Relaxed structures from a DFT study of Bi on N's site in free-standing monolayer h-BN

They can include metastable forms and reference structures, such as a clean host or a free molecule. Learned potentials proposed many of the starting structures, and made any amorphous part.

A slab (B81BiN80, charge +1, net moment 1 μB), relaxed in HSE06:
162
Lattice="22.4557 0 0 -11.2278 19.4472 0 0 0 16" pbc="T T F"
B 11.228 2.163 6.64
N 8.737 3.603 6.644
N 11.231 3.603 6.626
B 9.985 4.325 6.623
B 12.477 4.324 6.641
N 7.49 5.765 6.643
N 9.985 5.764 6.612
N 12.48 5.764 6.637
B 8.739 6.486 6.617
B 11.232 6.485 6.62
N 6.242 7.925 6.643
N 8.737 7.925 6.611
N 11.232 7.925 6.624
B 7.49 8.645 6.622
B 9.985 8.645 6.62
N 7.488 10.085 6.626
N 9.984 10.086 6.637
B 6.24 10.803 6.639
B 8.736 10.804 6.641
B 9.979 0.001 6.673
B 12.472 0 6.662
B 14.963 -0.001 6.719
N 7.488 1.443 6.725
N 9.981 1.441 6.653
N 12.475 1.441 6.652
N 14.968 1.44 6.721
B 8.737 2.164 6.669
B 13.719 2.163 6.678
N 6.245 3.605 6.742
N 13.726 3.602 6.673
B 7.494 4.326 6.669
B 14.969 4.324 6.721
N 4.998 5.766 6.741
N 14.974 5.762 6.714
B 6.246 6.487 6.669
B 13.725 6.484 6.67
N 3.746 7.924 6.724
N 13.727 7.924 6.671
N 16.221 7.921 6.747
B 4.995 8.645 6.668
B 12.478 8.645 6.651
B 14.972 8.644 6.707
N 2.495 10.079 6.711
N 4.992 10.084 6.651
N 12.478 10.086 6.671
N 14.972 10.085 6.715
B -6.237 10.804 6.742
B 1.247 10.801 6.726
B 3.743 10.802 6.672
B 11.231 10.804 6.67
B 13.725 10.805 6.708
N -1.249 12.241 6.734
N 1.246 12.24 6.698
N 3.742 12.242 6.663
N 6.238 12.244 6.652
N 8.735 12.246 6.672
N 11.23 12.248 6.714
N 13.723 12.248 6.747
B -2.497 12.964 6.741
B -0.002 12.962 6.708
B 2.493 12.962 6.676
B 4.989 12.961 6.662
B 7.485 12.96 6.678
B 9.982 12.962 6.721
N -2.499 14.405 6.735
N -0.003 14.403 6.693
N 2.493 14.403 6.672
N 4.989 14.403 6.68
N 7.484 14.403 6.721
B -1.251 15.125 6.708
B 1.244 15.123 6.678
B 3.739 15.122 6.68
B 6.234 15.119 6.719
N -1.252 16.566 6.699
N 1.245 16.565 6.672
N 3.741 16.565 6.695
B -2.498 17.288 6.728
B -0.004 17.286 6.677
B 2.49 17.285 6.68
B 4.983 17.282 6.742
N -2.499 18.729 6.713
N -0.003 18.727 6.664
N 2.493 18.726 6.68
B 7.486 0.003 6.757
B 6.251 2.167 6.782
B 16.205 2.163 6.789
N 16.22 3.601 6.789
B 5.008 4.332 6.809
N 17.469 5.759 6.843
B 3.755 6.49 6.781
B 16.218 6.484 6.764
N -3.739 7.916 6.833
N 1.25 7.915 6.84
B -4.989 8.642 6.777
B -2.493 8.639 6.835
B 0.003 8.64 6.834
B 2.498 8.642 6.755
N -4.989 10.081 6.759
N -2.494 10.077 6.786
N 0 10.077 6.772
B -3.742 10.802 6.766
B -1.248 10.801 6.764
N -6.239 12.247 6.759
N -3.744 12.243 6.755
B -7.486 12.966 6.778
B -4.991 12.966 6.766
B 12.476 12.964 6.764
N -7.489 14.411 6.834
N -4.995 14.409 6.787
N 9.981 14.407 6.79
N 12.475 14.409 6.843
B -6.24 15.129 6.836
B -3.745 15.127 6.765
B 8.728 15.113 6.789
N -3.749 16.569 6.773
N 6.235 16.564 6.768
B -4.991 17.29 6.836
N -4.995 18.732 6.841
N 4.987 18.725 6.767
B 4.997 0.008 6.942
N 5.002 1.447 6.905
N 17.455 1.438 6.876
B 17.459 4.325 6.874
N 2.507 5.769 6.903
B -3.743 6.482 6.888
B 1.258 6.484 6.941
N -1.243 7.911 6.886
B -8.734 15.125 6.889
B 11.227 15.118 6.874
N -6.246 16.575 6.887
N 8.725 16.558 6.876
B 7.473 17.274 6.863
N 7.475 18.721 6.949
B 6.221 19.443 6.862
B 18.674 2.164 7.016
N 3.764 3.613 6.976
N 18.713 3.598 7.009
N -2.491 5.754 7
B -1.242 6.479 6.989
N -8.737 16.574 7.002
N 11.225 16.567 7.009
B -7.485 17.292 6.99
B 9.963 17.251 7.017
B 3.785 2.179 7.058
B 2.532 4.349 7.057
B 19.949 4.329 7.106
N 0.009 5.748 7.073
B 12.476 17.272 7.107
N -7.493 18.741 7.074
B 8.694 19.424 7.145
N 19.921 1.427 7.219
N 9.949 18.699 7.22
B 2.521 0.018 7.292
N -1.244 3.596 7.344
B 0.029 4.334 7.291
N -9.983 18.732 7.345
N 2.554 1.466 7.372
N 1.299 3.64 7.372
B 21.034 2.208 7.556
B 11.182 19.272 7.557
B 1.47 2.289 7.789
Bi 0.006 1.444 9.389

A slab (B81BiN80), relaxed in HSE06:
162
Lattice="22.4557 0 0 -11.2278 19.4472 0 0 0 16" pbc="T T F"
B 11.228 2.16 6.647
N 11.228 3.601 6.624
B 9.979 4.321 6.624
B 12.476 4.321 6.624
N 9.98 5.761 6.603
N 12.476 5.761 6.603
B 8.732 6.482 6.616
B 11.228 6.482 6.593
B 13.724 6.482 6.615
N 8.732 7.923 6.601
N 11.228 7.923 6.584
N 13.724 7.923 6.601
B 7.484 8.643 6.62
B 9.98 8.643 6.592
B 12.476 8.643 6.592
B 14.972 8.643 6.62
N 7.485 10.084 6.619
N 9.98 10.085 6.601
N 12.476 10.085 6.601
N 14.971 10.084 6.62
B -6.237 10.804 6.642
B 6.237 10.804 6.641
B 8.732 10.805 6.62
B 11.228 10.806 6.615
B 13.723 10.805 6.621
B 9.979 0 6.681
B 12.477 0 6.681
B 14.975 0 6.749
N 7.483 1.44 6.734
N 9.979 1.44 6.664
N 12.476 1.44 6.663
N 14.972 1.44 6.732
B 8.731 2.16 6.681
B 13.724 2.16 6.68
N 8.731 3.601 6.656
N 13.725 3.601 6.655
B 7.483 4.321 6.686
B 14.972 4.321 6.685
N 7.484 5.761 6.655
N 14.972 5.761 6.654
B 6.236 6.481 6.684
B 16.22 6.481 6.683
N -3.741 7.921 6.727
N 3.742 7.921 6.726
N 6.236 7.922 6.651
N 16.219 7.922 6.651
B -4.989 8.642 6.675
B -2.493 8.639 6.743
B 2.493 8.639 6.742
B 4.989 8.642 6.674
N -4.989 10.083 6.657
N -2.494 10.08 6.701
N 0 10.08 6.724
N 2.494 10.08 6.7
N 4.989 10.083 6.656
B -3.742 10.803 6.675
B -1.247 10.802 6.703
B 1.247 10.802 6.703
B 3.742 10.803 6.674
N -6.238 12.246 6.659
N -3.743 12.244 6.672
N -1.248 12.243 6.684
N 1.248 12.243 6.684
N 3.743 12.244 6.671
N 6.238 12.246 6.657
N 8.733 12.246 6.652
N 11.228 12.246 6.654
N 13.723 12.246 6.653
B -7.485 12.966 6.678
B -4.991 12.966 6.677
B -2.495 12.965 6.681
B 0 12.964 6.683
B 2.495 12.965 6.68
B 4.991 12.966 6.675
B 7.485 12.966 6.676
B 9.981 12.967 6.684
B 12.475 12.967 6.685
N -7.486 14.407 6.731
N -4.992 14.408 6.705
N -2.496 14.406 6.687
N 0 14.405 6.681
N 2.496 14.406 6.686
N 4.992 14.408 6.703
N 7.486 14.407 6.73
B -6.24 15.129 6.748
B -3.744 15.127 6.708
B -1.248 15.126 6.686
B 1.248 15.126 6.685
B 3.744 15.127 6.706
B 6.24 15.129 6.746
N -3.746 16.568 6.731
N -1.249 16.567 6.689
N 1.249 16.567 6.689
N 3.746 16.568 6.73
B -2.497 17.287 6.71
B 0 17.287 6.684
B 2.497 17.287 6.708
N -2.498 18.728 6.708
N 0 18.727 6.677
N 2.498 18.728 6.707
B 7.481 0 6.75
B 6.238 2.161 6.795
B 16.218 2.161 6.794
N 6.237 3.601 6.762
N 16.219 3.601 6.761
B 4.99 4.322 6.831
B 17.465 4.322 6.829
N 4.989 5.761 6.76
N 17.466 5.761 6.759
B -3.742 6.482 6.79
B 3.743 6.482 6.79
N -1.246 7.916 6.807
N 1.246 7.916 6.807
B 0 8.639 6.781
N 9.981 14.407 6.761
N 12.475 14.407 6.762
B -8.733 15.126 6.794
B 8.733 15.126 6.793
B 11.228 15.125 6.832
N -6.242 16.571 6.814
N 6.243 16.571 6.812
B -4.993 17.288 6.789
B 4.993 17.288 6.787
N -4.996 18.729 6.815
N 4.997 18.729 6.813
B 4.986 0.001 6.923
B 17.47 0.001 6.922
N 4.993 1.441 6.908
N 17.463 1.441 6.906
N -2.497 5.764 6.902
N 2.497 5.764 6.903
B -1.246 6.478 6.917
B 1.246 6.478 6.917
N -8.732 16.563 6.908
N 8.732 16.563 6.907
B -7.488 17.29 6.923
B 7.489 17.29 6.922
N 3.75 3.605 6.991
N 18.706 3.605 6.99
N 0 5.752 7.034
N 11.228 16.558 6.993
N -7.494 18.732 7.04
N 7.494 18.732 7.039
B 3.759 2.163 7.068
B 18.697 2.163 7.066
B 2.505 4.335 7.065
B 19.95 4.335 7.064
B 9.974 17.271 7.068
B 12.481 17.271 7.069
B 0 4.329 7.292
B -8.727 19.444 7.297
B 8.727 19.444 7.296
N 2.537 1.452 7.371
N 19.919 1.452 7.369
N -1.278 3.632 7.368
N 1.278 3.632 7.368
N -9.969 18.685 7.372
N 9.969 18.685 7.371
B 1.432 2.268 7.807
B 21.024 2.268 7.806
B 11.228 19.234 7.808
Bi 0 1.442 9.416

A slab (B81BiN80, charge +1, net moment 1 μB), relaxed in HSE06:
162
Lattice="22.4557 0 0 -11.2278 19.4472 0 0 0 16" pbc="T T F"
N 12.472 5.764 6.644
B 13.718 6.485 6.635
N 13.72 7.925 6.623
N 16.215 7.924 6.636
B 12.472 8.644 6.643
B 14.966 8.645 6.62
N -4.99 10.083 6.639
N 14.968 10.085 6.617
B -6.239 10.803 6.624
B 13.72 10.803 6.639
N -6.237 12.244 6.63
B -4.988 12.961 6.643
B 7.493 0 6.721
B 9.985 0 6.695
B 12.478 0.001 6.725
N 7.488 1.441 6.733
N 9.981 1.441 6.689
N 12.475 1.441 6.7
B 8.738 2.163 6.707
B 11.228 2.162 6.682
B 13.719 2.163 6.711
N 8.731 3.602 6.712
N 11.226 3.602 6.669
N 13.72 3.603 6.677
B 9.98 4.324 6.686
B 12.472 4.324 6.659
B 14.963 4.326 6.691
N 9.977 5.763 6.687
N 14.966 5.764 6.654
N 17.46 5.766 6.74
B 8.732 6.484 6.728
B 11.225 6.484 6.661
B 16.211 6.486 6.67
N -3.745 7.923 6.718
N 8.73 7.924 6.738
N 11.225 7.925 6.664
B 9.978 8.644 6.706
B 17.462 8.645 6.659
N -2.494 10.079 6.717
N 9.978 10.085 6.725
N 12.472 10.086 6.654
B -3.742 10.801 6.667
B -1.247 10.801 6.75
B 11.226 10.804 6.702
N -3.741 12.242 6.656
N -1.245 12.24 6.725
N 11.226 12.247 6.737
N 13.721 12.246 6.662
B -7.484 12.96 6.655
B -2.492 12.962 6.685
B 12.474 12.961 6.72
N -7.484 14.403 6.689
N -4.988 14.403 6.657
N -2.492 14.403 6.681
N 0.004 14.403 6.743
B -6.233 15.119 6.687
B -3.738 15.122 6.672
B -1.243 15.123 6.707
N -6.235 16.564 6.732
N -3.74 16.565 6.686
N -1.244 16.565 6.702
B -4.983 17.282 6.719
B -2.49 17.285 6.692
B 0.004 17.286 6.723
N -4.987 18.726 6.749
N -2.492 18.726 6.695
N 0.003 18.727 6.71
B 14.971 0.003 6.811
N 14.968 1.442 6.769
B 6.251 2.163 6.797
B 16.206 2.167 6.812
N 6.236 3.601 6.814
N 16.211 3.604 6.76
B 7.488 4.324 6.761
B 17.449 4.331 6.817
N 7.483 5.762 6.769
B 6.24 6.484 6.823
B 18.702 6.49 6.777
N 6.236 7.921 6.821
B -2.497 8.642 6.758
B 7.485 8.644 6.784
N 0.001 10.077 6.809
N 4.99 10.081 6.847
N 7.485 10.084 6.798
B 1.248 10.801 6.822
B 3.743 10.802 6.85
B 6.238 10.804 6.831
B 8.732 10.804 6.776
N 1.25 12.241 6.799
N 3.745 12.243 6.844
N 6.24 12.246 6.849
N 8.733 12.247 6.811
B 0.003 12.962 6.756
B 2.497 12.964 6.82
B 9.98 12.963 6.803
N 2.499 14.405 6.814
N 12.475 14.407 6.777
B 1.251 15.125 6.773
B 3.745 15.127 6.847
B 13.728 15.113 6.761
N -8.725 16.558 6.841
N 1.252 16.566 6.762
N 3.749 16.569 6.849
B -7.474 17.274 6.825
B 2.498 17.287 6.795
N 2.499 18.728 6.773
B -6.221 19.443 6.839
N 5 1.438 6.865
N 17.455 1.446 6.933
B 4.998 4.325 6.898
N -2.506 5.769 6.901
N 4.988 5.759 6.887
B -1.257 6.484 6.946
B 3.745 6.482 6.933
N -1.249 7.916 6.85
N 1.244 7.912 6.922
N 3.74 7.917 6.895
B -0.002 8.64 6.863
B 2.494 8.64 6.892
B 4.991 8.642 6.854
N 2.495 10.078 6.856
B 4.992 12.965 6.857
B 7.487 12.965 6.852
N 4.995 14.409 6.873
N 7.49 14.41 6.9
N 9.982 14.408 6.871
B 6.241 15.129 6.909
B 8.735 15.124 6.931
B 11.229 15.118 6.876
N 6.246 16.575 6.95
B 4.992 17.29 6.902
N -7.476 18.721 6.914
N 4.996 18.732 6.896
B 17.46 0.007 6.982
B 3.781 2.163 7.007
N 3.743 3.597 7.015
N 18.694 3.613 6.983
N 2.491 5.754 7.026
B 1.243 6.48 7.012
N 8.739 16.573 7.032
N 11.232 16.567 7.002
B 7.487 17.292 7.033
B 12.493 17.251 6.992
B 18.674 2.179 7.073
B 2.507 4.328 7.115
B 19.925 4.349 7.058
N -0.008 5.749 7.08
B 9.982 17.272 7.116
N 7.495 18.741 7.107
B -8.694 19.422 7.117
N 2.532 1.425 7.197
N -9.947 18.698 7.196
B 19.94 0.019 7.309
N 1.243 3.594 7.338
B -0.029 4.334 7.291
N 9.988 18.732 7.35
N 19.906 1.466 7.384
N -1.298 3.641 7.372
B 1.421 2.205 7.536
B 11.282 19.272 7.553
B 20.993 2.292 7.791
Bi 0.005 1.435 9.383

A slab (B81BiN80, charge -1, net moment 1 μB), relaxed in HSE06:
162
Lattice="22.4557 0 0 -11.2278 19.4472 0 0 0 16" pbc="T T F"
N -1.248 12.243 6.544
B -2.496 12.964 6.544
B 0 12.964 6.548
N -2.496 14.406 6.545
N 0 14.405 6.546
B 9.978 -0.001 6.631
B 11.228 6.481 6.649
N 8.731 7.922 6.65
N 11.228 7.923 6.636
N 13.724 7.922 6.64
B -4.985 8.639 6.646
B 9.979 8.644 6.642
B 12.476 8.644 6.634
B 14.974 8.642 6.634
N -4.989 10.082 6.595
N -2.494 10.081 6.596
N 0 10.081 6.609
N 2.494 10.082 6.624
N 4.989 10.083 6.641
N 9.98 10.085 6.649
N 12.475 10.085 6.633
N 14.971 10.084 6.61
B -6.237 10.805 6.596
B -3.741 10.802 6.578
B -1.247 10.8 6.58
B 1.247 10.801 6.597
B 3.741 10.802 6.623
B 6.236 10.805 6.649
B 13.723 10.808 6.628
N -6.239 12.246 6.591
N -3.743 12.244 6.552
N 1.248 12.244 6.565
N 3.742 12.245 6.611
N 13.722 12.248 6.648
B -7.487 12.971 6.637
B -4.991 12.967 6.576
B 2.495 12.965 6.588
B 4.99 12.967 6.648
N -4.992 14.407 6.593
N 2.496 14.406 6.596
B -3.745 15.128 6.58
B -1.248 15.126 6.55
B 1.248 15.126 6.578
N -3.744 16.567 6.61
N -1.248 16.567 6.569
N 1.248 16.566 6.599
B -2.498 17.287 6.6
B 0 17.287 6.593
N -2.497 18.727 6.629
N 0 18.727 6.619
B 7.478 -0.001 6.687
B 12.478 -0.001 6.659
N 7.481 1.439 6.707
N 9.979 1.44 6.651
N 12.477 1.44 6.677
B 8.727 2.158 6.678
B 11.228 2.159 6.663
B 13.728 2.158 6.719
N 8.73 3.6 6.682
N 11.228 3.6 6.666
N 13.726 3.6 6.714
B 7.477 4.317 6.716
B 9.978 4.319 6.666
B 12.478 4.319 6.679
B 14.978 4.317 6.748
N 7.482 5.76 6.696
N 9.979 5.761 6.656
N 12.476 5.761 6.662
N 14.973 5.76 6.711
B 6.23 6.477 6.713
B 8.729 6.48 6.665
B 13.727 6.48 6.669
B 16.226 6.477 6.72
N -3.74 7.919 6.69
N -1.246 7.92 6.725
N 1.246 7.92 6.73
N 3.739 7.92 6.703
N 6.235 7.921 6.675
N 16.221 7.92 6.66
B -2.491 8.637 6.668
B 0 8.638 6.688
B 2.491 8.637 6.683
B 4.985 8.639 6.671
B 7.481 8.642 6.656
N 7.484 10.084 6.651
B 8.732 10.808 6.663
B 11.228 10.809 6.656
N 6.238 12.246 6.662
N 8.733 12.248 6.695
N 11.227 12.248 6.695
B 7.486 12.971 6.703
B 9.98 12.974 6.731
B 12.475 12.974 6.705
N -7.487 14.41 6.68
N 4.991 14.407 6.677
B -6.241 15.132 6.662
B 3.744 15.127 6.653
B 6.24 15.131 6.746
N -6.24 16.569 6.72
N 3.743 16.567 6.688
B -4.995 17.289 6.687
B 2.497 17.287 6.657
N -4.993 18.727 6.73
N 2.497 18.727 6.685
B 4.981 -0.001 6.849
B 14.976 -0.001 6.755
N 14.974 1.439 6.769
B 6.226 2.157 6.781
B 16.229 2.157 6.84
N 6.233 3.599 6.777
N 16.222 3.599 6.822
B 4.977 4.314 6.841
N 4.986 5.759 6.776
N 17.469 5.759 6.793
B -3.733 6.474 6.785
B 1.242 6.475 6.85
B 3.733 6.474 6.779
N 7.486 14.409 6.755
N 9.98 14.41 6.806
N 12.475 14.41 6.777
B -8.735 15.138 6.772
B 8.735 15.137 6.827
N 6.238 16.568 6.807
B -7.489 17.295 6.846
B 4.993 17.288 6.771
N 4.992 18.726 6.812
B 17.474 -0.001 6.921
N 4.986 1.438 6.866
N 17.469 1.438 6.929
B 17.478 4.315 6.876
N -2.491 5.76 6.877
N 0 5.762 6.95
N 2.491 5.76 6.866
B -1.242 6.475 6.853
B 11.228 15.14 6.861
N -8.733 16.571 6.866
N 8.733 16.57 6.921
B 7.488 17.294 6.917
N -7.486 18.727 6.946
B 3.73 2.152 7.019
N 3.742 3.601 6.974
N 18.714 3.602 7.013
B -2.481 4.316 7.043
B 2.481 4.315 7.019
N 11.229 16.567 7.001
B -9.978 17.301 7.033
N 7.486 18.727 7.011
B 18.726 2.153 7.068
B 9.98 17.301 7.06
B 2.494 0.001 7.172
B 19.964 0.002 7.216
N 2.51 1.439 7.246
N 1.254 3.614 7.247
B 0.001 4.32 7.176
N 19.949 1.44 7.286
N -1.252 3.616 7.266
N -9.97 18.715 7.26
N 9.975 18.716 7.283
B 1.321 2.202 7.653
B 21.142 2.206 7.676
B 11.234 19.365 7.673
Bi 0.019 1.448 9.456

A slab (B81BiN80, charge +2, net moment 2 μB), relaxed in r2SCAN+rVV10:
162
Lattice="22.4948 0 0 -11.2474 19.4811 0 0 0 16" pbc="T T F"
N 12.494 5.774 6.642
B 13.743 6.496 6.636
N 11.245 7.938 6.647
N 13.744 7.938 6.621
N 16.244 7.939 6.643
B 12.494 8.659 6.63
B 14.993 8.661 6.621
N -4.999 10.101 6.641
N 12.495 10.103 6.635
N 14.995 10.103 6.616
B -6.249 10.822 6.624
B 13.746 10.823 6.628
N -6.248 12.265 6.632
N 13.746 12.267 6.649
B -4.996 12.985 6.645
B 7.505 0 6.739
B 10.002 0 6.695
B 12.499 0 6.708
N 9.999 1.443 6.693
N 12.497 1.443 6.691
B 8.752 2.165 6.716
B 11.247 2.166 6.681
B 13.744 2.166 6.702
N 8.747 3.608 6.716
N 11.246 3.608 6.669
N 13.744 3.609 6.676
B 9.997 4.33 6.684
B 12.493 4.33 6.658
B 14.989 4.333 6.693
N 9.995 5.773 6.677
N 14.993 5.774 6.66
N 17.49 5.776 6.746
B 8.746 6.494 6.709
B 11.244 6.496 6.652
B 16.24 6.497 6.676
N -3.752 7.938 6.72
N 8.746 7.937 6.704
B -5.001 8.66 6.662
B -2.501 8.657 6.75
B 7.497 8.66 6.737
B 9.996 8.659 6.674
N -2.498 10.098 6.707
N 7.497 10.102 6.737
N 9.996 10.103 6.683
B -3.748 10.822 6.663
B -1.248 10.82 6.727
B 8.746 10.823 6.719
B 11.245 10.824 6.668
N -3.747 12.264 6.654
N -1.247 12.262 6.702
N 1.252 12.263 6.748
N 8.748 12.268 6.747
N 11.246 12.268 6.699
B -7.497 12.984 6.652
B -2.497 12.984 6.674
B 0.002 12.986 6.719
B 12.496 12.985 6.696
N -7.496 14.428 6.689
N -4.997 14.429 6.663
N -2.496 14.429 6.674
N 0.004 14.429 6.709
B -6.245 15.147 6.695
B -1.245 15.15 6.69
B -3.746 15.15 6.675
B 1.253 15.15 6.728
N -6.245 16.593 6.747
N -3.746 16.594 6.695
N -1.246 16.594 6.691
N 1.254 16.595 6.724
B -4.992 17.313 6.736
B -2.496 17.315 6.695
B 0.003 17.317 6.703
N -2.497 18.759 6.704
N 0.003 18.759 6.697
N 2.503 18.761 6.742
B 14.997 0.003 6.781
N 7.501 1.443 6.75
N 14.995 1.445 6.753
B 6.261 2.166 6.815
B 16.235 2.169 6.802
N 6.248 3.608 6.821
N 16.24 3.611 6.76
B 7.5 4.332 6.76
B 17.481 4.339 6.816
N 7.496 5.772 6.754
B 6.25 6.494 6.797
B 18.735 6.502 6.779
N -1.251 7.931 6.833
N 6.247 7.936 6.778
B -0.001 8.656 6.834
B 2.499 8.655 6.847
B 4.998 8.657 6.802
N 0.001 10.095 6.776
N 2.499 10.096 6.801
N 4.999 10.099 6.782
B 1.25 10.819 6.775
B 3.749 10.822 6.785
B 6.249 10.823 6.762
N 3.751 12.265 6.773
N 6.25 12.267 6.772
B 2.502 12.986 6.758
B 5 12.988 6.78
B 7.499 12.989 6.78
B 9.998 12.986 6.751
N 2.504 14.43 6.753
N 5.004 14.434 6.798
N 7.502 14.435 6.827
N 9.999 14.433 6.819
N 12.497 14.431 6.755
B -8.743 15.14 6.754
B 11.249 15.144 6.842
B 3.752 15.154 6.781
B 6.253 15.155 6.836
N -8.741 16.587 6.841
N 3.755 16.598 6.79
B -7.488 17.305 6.837
B 2.504 17.317 6.752
B 5.001 17.319 6.845
N -4.995 18.758 6.772
B 17.492 0.006 6.946
N 5.009 1.44 6.891
N 17.486 1.448 6.916
B 5.007 4.332 6.897
N -2.509 5.78 6.896
N 4.998 5.77 6.869
B -1.258 6.497 6.93
B 3.752 6.494 6.904
N 1.247 7.927 6.888
N 3.747 7.932 6.852
B 8.75 15.15 6.869
N 6.256 16.603 6.885
N -7.489 18.754 6.932
N 5.004 18.764 6.854
B -6.233 19.477 6.863
B 3.787 2.168 7.025
N 3.751 3.605 7.02
N 18.728 3.618 6.977
B 19.962 4.357 7.045
N 2.496 5.766 7.003
B 1.246 6.493 6.985
N 8.753 16.6 6.976
N 11.251 16.594 6.975
B 7.5 17.32 6.977
B 12.513 17.28 6.984
B 18.707 2.181 7.057
B 2.514 4.339 7.104
N -0.007 5.762 7.057
B 9.999 17.299 7.076
N 7.507 18.772 7.061
B -8.712 19.456 7.127
N 2.533 1.428 7.21
N -9.968 18.73 7.194
B 19.974 0.012 7.268
N 19.947 1.464 7.347
N -1.293 3.644 7.339
N 1.245 3.605 7.319
B -0.025 4.346 7.265
N 10.002 18.76 7.314
B 1.416 2.216 7.524
B 11.292 19.302 7.54
B 21.038 2.29 7.744
Bi -0.006 1.43 9.384

A slab (B81BiN80, charge +2, net moment 2 μB), relaxed in rev-vdW-DF2:
162
Lattice="22.5838 0 0 -11.2919 19.5581 0 0 0 16" pbc="T T F"
N 11.292 3.622 6.642
B 10.039 4.347 6.644
B 12.545 4.347 6.643
N 10.037 5.795 6.627
N 12.546 5.795 6.626
B 8.784 6.52 6.64
B 11.292 6.521 6.616
B 13.8 6.52 6.638
N 8.783 7.968 6.627
N 11.292 7.968 6.609
N 13.801 7.968 6.625
B 7.529 8.694 6.644
B 10.038 8.692 6.616
B 12.546 8.692 6.615
B 15.055 8.694 6.641
N 7.528 10.141 6.642
N 10.037 10.141 6.626
N 12.546 10.141 6.625
N 15.056 10.141 6.64
B 8.782 10.864 6.643
B 11.292 10.864 6.638
B 13.802 10.864 6.642
B 10.038 0 6.685
B 12.546 0 6.684
N 7.529 1.45 6.749
N 10.037 1.449 6.674
N 12.547 1.449 6.673
N 15.055 1.45 6.746
B 8.785 2.174 6.696
B 11.292 2.174 6.659
B 13.799 2.174 6.694
N 8.783 3.622 6.677
N 13.801 3.622 6.675
B 7.533 4.349 6.709
B 15.051 4.349 6.706
N 7.528 5.795 6.681
N 15.055 5.795 6.678
B 6.278 6.522 6.708
B 16.306 6.522 6.705
N -3.765 7.968 6.746
N 3.765 7.968 6.749
N 6.274 7.968 6.677
N 16.31 7.968 6.674
B -5.021 8.694 6.693
B 5.021 8.694 6.696
N -5.019 10.141 6.672
N -2.509 10.139 6.71
N 0 10.138 6.73
N 2.509 10.139 6.711
N 5.019 10.141 6.674
B -6.274 10.865 6.658
B -3.764 10.866 6.683
B -1.255 10.865 6.706
B 1.255 10.865 6.707
B 3.765 10.866 6.685
B 6.274 10.865 6.659
N -6.274 12.314 6.672
N -3.764 12.314 6.677
N -1.255 12.313 6.683
N 1.255 12.313 6.684
N 3.765 12.314 6.677
N 6.274 12.314 6.673
N 8.783 12.314 6.675
N 11.292 12.314 6.678
N 13.801 12.314 6.674
B -7.528 13.036 6.693
B -5.018 13.038 6.683
B -2.51 13.038 6.679
B 0 13.039 6.679
B 2.51 13.038 6.68
B 5.018 13.038 6.684
B 7.528 13.036 6.694
B 10.038 13.033 6.706
B 12.546 13.033 6.706
N -7.528 14.486 6.747
N -5.02 14.488 6.71
N -2.51 14.488 6.684
N 0 14.488 6.674
N 2.51 14.488 6.683
N 5.02 14.488 6.71
N 7.529 14.486 6.746
B -3.764 15.212 6.707
B -1.254 15.212 6.679
B 1.254 15.212 6.679
B 3.764 15.212 6.706
N -3.767 16.662 6.73
N -1.256 16.661 6.684
N 1.256 16.661 6.683
N 3.767 16.662 6.728
B -2.51 17.385 6.707
B 0 17.386 6.68
B 2.51 17.385 6.706
N -2.511 18.835 6.712
N 0 18.834 6.677
N 2.511 18.835 6.71
B 7.53 0.001 6.757
B 15.054 0.001 6.755
B 6.284 2.176 6.811
B 16.3 2.176 6.808
N 6.275 3.623 6.783
N 16.309 3.623 6.78
B 5.031 4.354 6.843
B 17.553 4.353 6.84
N 5.021 5.796 6.783
N 17.563 5.796 6.78
B 3.772 6.527 6.811
B 18.812 6.527 6.808
N -1.255 7.965 6.816
N 1.255 7.965 6.818
B -2.511 8.694 6.755
B 0 8.695 6.788
B 2.512 8.694 6.757
N 10.037 14.485 6.781
N 12.546 14.485 6.781
B -6.273 15.209 6.756
B 6.273 15.209 6.755
B 8.78 15.201 6.809
B 11.292 15.198 6.841
B 13.804 15.201 6.809
N -6.276 16.662 6.817
N 6.276 16.662 6.815
B -5.017 17.384 6.789
B 5.017 17.384 6.787
N -5.021 18.836 6.818
N 5.021 18.836 6.815
B 5.027 0 6.918
B 17.556 0 6.915
N 5.026 1.45 6.919
N 17.558 1.45 6.916
N -2.514 5.8 6.917
N 2.514 5.801 6.919
B -1.259 6.527 6.916
B 1.259 6.527 6.917
N -8.78 16.654 6.918
N 8.78 16.654 6.917
B -7.523 17.378 6.917
B 7.523 17.377 6.915
B 3.799 2.183 7.048
B 18.785 2.183 7.045
N 3.772 3.626 6.991
N 18.812 3.626 6.988
B 2.535 4.372 7.048
B 20.048 4.372 7.046
N 0 5.792 7.013
N 11.292 16.652 6.989
B 10.028 17.35 7.046
B 12.556 17.35 7.046
N -7.53 18.835 7.014
N 7.53 18.835 7.011
B 0 4.374 7.213
B -8.758 19.544 7.214
B 8.758 19.544 7.212
N 2.539 1.45 7.281
N 20.045 1.45 7.279
N -1.27 3.647 7.28
N 1.27 3.647 7.281
N -10.023 18.808 7.28
N 10.023 18.808 7.279
B 1.426 2.272 7.591
B 21.158 2.272 7.59
B 11.292 19.36 7.59
Bi -0.001 1.448 9.391
